Relaxed structures from a DFT study of an O vacancy holding one H in amorphous Ga-Zn oxide (Ga:Zn = 1:1)

They can include metastable forms and reference structures, such as a clean host or a free molecule. Learned potentials proposed many of the starting structures, and made any amorphous part.

A periodic cell (Ga36HO89Zn36, charge +1), relaxed in r2SCAN:
162
Lattice="12.5286 0 0 0 12.5286 0 0 0 12.5286" pbc="T T T"
Zn 10.57 9.946 0.104
O 8.707 9.547 0.249
O 2.331 2.574 0.304
O 1.582 8.744 0.301
O 4.323 0.472 0.491
O 7.365 1.091 0.5
Ga 2.885 7.376 0.459
Ga 11.833 3.005 0.563
O 9.992 2.876 0.72
O 3.359 5.445 0.701
O 4.346 8.51 0.829
O 5.25 3.621 0.974
O 0.037 4.77 1.002
O 11.546 7.59 1.087
O 12.089 10.435 1.145
Ga 7.061 6.227 1.417
Zn 9.078 1.412 1.644
O 8.853 5.592 1.607
Ga 0.402 8.789 1.681
Zn 6.236 2.267 1.821
Ga 7.666 9.601 1.77
O 12.37 1.882 1.903
Zn 11.991 12.263 1.936
O 6.046 10.454 2.15
O 10.002 12.343 2.053
H 6.58 5.012 2.232
Zn 10.144 6.883 2.164
O 1.883 7.014 2.179
O 6.944 7.871 2.153
Ga 4.319 9.735 2.176
Ga 4.208 4.598 2.262
Zn 1.724 2.223 2.366
Ga 1.209 5.321 2.405
Zn 4.136 0.189 2.453
O 3.152 11.058 2.456
O 2.471 4.052 2.804
O 7.982 2.612 2.922
O 5.978 0.725 2.998
Ga 8.669 4.342 3.217
O 8.632 10.059 3.239
O 3.039 1.369 3.454
Zn 11.248 2.651 3.481
O 0.778 9.089 3.475
O 5.189 3.487 3.567
O 10.433 4.349 3.575
O 4.901 6.017 3.631
Ga 5.716 7.679 3.62
O 0.499 12.183 3.55
O 4.162 8.721 3.772
Zn 6.422 11.371 3.787
Ga 9.594 11.694 3.75
O 10.38 7.528 3.893
Zn 1.816 10.862 3.851
Zn 2.277 7.782 3.956
O 0.502 5.406 4.121
Ga 7.074 1.521 4.336
O 10.587 0.99 4.493
O 0.404 2.476 4.534
O 7.742 5.265 4.527
Zn 11.64 9.006 4.472
Ga 3.958 2.453 4.571
Zn 8.796 8.594 4.555
O 7.982 12.357 4.594
Ga 5.945 4.803 4.665
Zn 11.221 5.888 4.708
O 6.853 8.325 4.823
Ga 12.43 0.719 4.87
O 10.617 10.593 4.858
Ga 1.259 4.006 5.098
O 5.356 1.628 5.491
O 3.005 3.664 5.518
O 5.552 11.156 5.506
Zn 4.235 9.723 5.596
O 2.426 10.462 5.663
O 7.847 2.414 5.802
O 2.33 7.589 5.851
Zn 9.565 1.605 6.105
O 11.977 7.995 6.164
Zn 8.621 5.867 6.295
Zn 4.631 0.027 6.443
O 5.708 4.209 6.366
O 9.02 7.91 6.436
O 10.517 5.444 6.456
Zn 7.441 11.724 6.486
Zn 10.783 11.284 6.612
O 0 12.452 6.55
Zn 6.863 8.209 6.701
O 2.822 0.484 6.806
Ga 6.348 2.461 6.932
O 0.876 4.369 6.882
Ga 1.035 8.378 6.993
Ga 1.639 11.48 7.003
O 10.921 2.53 7.113
O 9.28 12.422 7.143
O 4.735 8.518 7.155
Ga 11.601 4.213 7.278
Ga 3.417 7.234 7.322
Zn 2.854 4.083 7.41
O 7.034 6.38 7.362
Ga 10.576 8.074 7.354
O 6.391 0.6 7.621
O 7.175 9.992 7.557
O 0.596 10.026 7.692
O 3.925 5.615 7.946
Zn 11.983 1.241 7.973
Ga 5.749 5.16 8.024
O 10.37 9.903 8.023
O 3.787 2.6 8.311
O 1.946 7.579 8.435
Ga 2.497 1.272 8.492
O 6.353 3.32 8.667
Zn 5.476 9.462 8.681
Ga 8.64 9.962 8.673
O 1.831 11.98 8.886
Zn 9.462 0.382 9.029
O 0.911 2.073 8.991
O 11.088 7.355 8.972
O 4.895 11.29 8.984
O 11.771 4.495 9.124
O 8.952 5.332 9.096
Zn 12.01 10.711 9.133
Zn 7.762 6.863 9.241
Ga 6.465 12.281 9.267
O 11.39 0.01 9.413
Zn 8.179 3.655 9.468
Ga 10.588 5.75 9.742
O 6.099 5.877 9.749
O 8.107 11.482 9.689
Ga 4.92 2.404 9.763
O 8.411 8.564 9.836
O 9.012 1.991 9.863
Ga 3.32 11.607 9.884
Ga 0.499 3.543 10.05
Zn 2.021 6.431 9.991
O 3.424 0.981 10.331
Zn 12.093 8.279 10.334
O 6.109 1.085 10.547
O 1.947 4.514 10.539
O 5.697 8.703 10.459
Zn 12.516 0.723 10.791
Ga 5.217 6.983 10.891
O 4.57 3.749 10.968
O 0.409 6.773 11.048
O 11.888 10.009 10.973
O 3.429 7.077 11.169
Zn 7.508 9.655 11.203
O 2.999 10.527 11.241
Zn 8.094 1.814 11.445
O 12.199 2.58 11.37
O 7.656 3.786 11.541
O 10.475 5.623 11.592
Zn 4.603 9.714 11.804
O 6.157 10.935 11.801
Ga 3.006 4.072 12.003
Ga 5.989 4.367 11.963
Zn 1.163 10.504 12.035
Ga 2.757 0.935 12.13
O 1.17 12.506 12.088
Ga 5.955 0.118 12.28
O 6.21 6.192 12.321
Zn 9.216 4.464 12.472
Ga 12.001 6.199 12.461

A periodic cell (Ga36HO89Zn36, charge +1), relaxed in HSE06:
162
Lattice="12.5286 0 0 0 12.5286 0 0 0 12.5286" pbc="T T T"
Zn 10.568 9.957 0.083
O 2.347 2.572 0.288
O 1.585 8.745 0.316
O 8.703 9.557 0.256
O 4.319 0.467 0.481
O 7.354 1.088 0.494
Ga 2.889 7.381 0.47
Ga 11.83 3.011 0.569
O 9.994 2.871 0.713
O 3.373 5.446 0.694
O 4.34 8.523 0.833
O 5.263 3.628 0.976
O 0.042 4.773 1.007
O 11.553 7.581 1.091
O 12.08 10.436 1.142
Ga 7.063 6.229 1.412
Zn 9.068 1.408 1.633
O 8.848 5.593 1.605
Ga 0.391 8.799 1.675
Zn 6.244 2.27 1.825
Ga 7.666 9.599 1.776
O 12.376 1.897 1.905
Zn 11.978 12.257 1.956
O 6.938 7.87 2.144
O 9.996 12.347 2.07
H 6.582 5.01 2.233
Zn 10.151 6.877 2.164
O 1.898 7.001 2.182
Ga 4.329 9.732 2.186
O 6.051 10.446 2.162
Zn 1.742 2.237 2.332
Ga 4.218 4.604 2.255
Zn 4.13 0.192 2.442
Ga 1.216 5.318 2.41
O 3.17 11.052 2.477
O 2.484 4.057 2.785
O 7.983 2.61 2.924
O 5.973 0.729 3.005
Ga 8.668 4.338 3.209
O 8.634 10.049 3.24
O 3.041 1.38 3.437
Zn 11.26 2.65 3.492
O 0.772 9.084 3.465
O 5.194 3.49 3.56
O 10.429 4.343 3.553
O 4.916 6.01 3.619
Ga 5.721 7.671 3.614
O 0.492 12.18 3.561
O 4.174 8.713 3.773
Zn 6.413 11.381 3.791
Ga 9.583 11.683 3.754
O 10.387 7.515 3.895
Zn 1.813 10.863 3.852
Zn 2.277 7.789 3.955
O 0.505 5.382 4.119
Ga 7.076 1.518 4.335
O 10.586 0.991 4.503
O 7.749 5.25 4.522
Zn 11.641 8.996 4.48
O 0.394 2.466 4.561
Ga 3.96 2.46 4.55
Zn 8.801 8.579 4.553
O 7.978 12.355 4.591
Ga 5.954 4.798 4.655
Zn 11.219 5.864 4.7
O 6.865 8.286 4.818
Ga 12.421 0.712 4.876
O 10.614 10.59 4.854
Ga 1.253 3.99 5.106
O 5.349 1.639 5.486
O 3.002 3.66 5.5
O 5.541 11.16 5.507
Zn 4.226 9.724 5.6
O 2.422 10.475 5.669
O 7.841 2.401 5.802
O 2.328 7.609 5.856
Zn 9.567 1.604 6.114
O 11.98 8.013 6.185
Zn 8.627 5.871 6.292
Zn 4.626 0.042 6.436
O 5.72 4.216 6.357
O 10.521 5.42 6.448
O 9.03 7.908 6.443
Zn 7.429 11.732 6.491
Zn 10.765 11.285 6.606
O 12.524 12.445 6.554
Zn 6.861 8.207 6.694
O 2.817 0.482 6.823
Ga 6.343 2.467 6.922
O 0.877 4.348 6.884
Ga 1.039 8.384 7.006
Ga 1.635 11.483 7.01
O 10.916 2.527 7.136
O 9.27 12.421 7.146
O 4.734 8.518 7.157
Ga 11.604 4.205 7.284
Ga 3.416 7.239 7.316
Zn 2.872 4.082 7.39
O 7.044 6.382 7.371
Ga 10.577 8.088 7.363
O 6.374 0.608 7.622
O 7.173 9.987 7.554
O 0.61 10.025 7.714
O 3.937 5.62 7.913
Zn 11.995 1.238 7.975
Ga 5.754 5.17 8.015
O 10.362 9.909 8.029
O 3.775 2.602 8.321
O 1.954 7.572 8.432
Ga 2.496 1.272 8.502
O 6.345 3.325 8.654
Zn 5.475 9.467 8.682
Ga 8.63 9.963 8.672
O 1.83 11.983 8.888
Zn 9.46 0.374 9.037
O 0.912 2.069 9.011
O 11.073 7.353 8.976
O 4.893 11.29 8.994
O 11.782 4.504 9.125
O 8.956 5.327 9.114
Zn 12.005 10.724 9.138
Zn 7.764 6.854 9.25
Ga 6.455 12.287 9.263
O 11.386 0.018 9.419
Zn 8.173 3.652 9.462
Ga 10.592 5.745 9.745
O 6.085 5.883 9.744
O 8.09 11.483 9.679
Ga 4.922 2.415 9.755
O 8.398 8.571 9.832
O 8.989 1.983 9.857
Ga 3.315 11.606 9.88
Zn 2.026 6.444 10.009
Ga 0.504 3.551 10.053
O 3.428 0.974 10.323
Zn 12.086 8.269 10.331
O 6.099 1.087 10.54
O 1.95 4.519 10.544
O 5.695 8.7 10.46
Zn 12.521 0.748 10.787
Ga 5.219 6.985 10.894
O 4.577 3.741 10.975
O 11.884 10 10.969
O 0.411 6.778 11.058
O 3.436 7.084 11.182
Zn 7.504 9.658 11.209
O 2.995 10.521 11.227
Zn 8.071 1.827 11.438
O 12.206 2.599 11.378
O 7.654 3.794 11.542
O 10.488 5.62 11.593
Zn 4.598 9.713 11.797
O 6.15 10.94 11.804
Ga 3.011 4.078 12
Ga 5.989 4.369 11.966
Zn 1.166 10.502 12.03
Ga 2.762 0.934 12.115
O 1.18 12.509 12.07
Ga 5.948 0.119 12.271
O 6.218 6.189 12.315
Zn 9.221 4.465 12.471
Ga 12.009 6.196 12.465
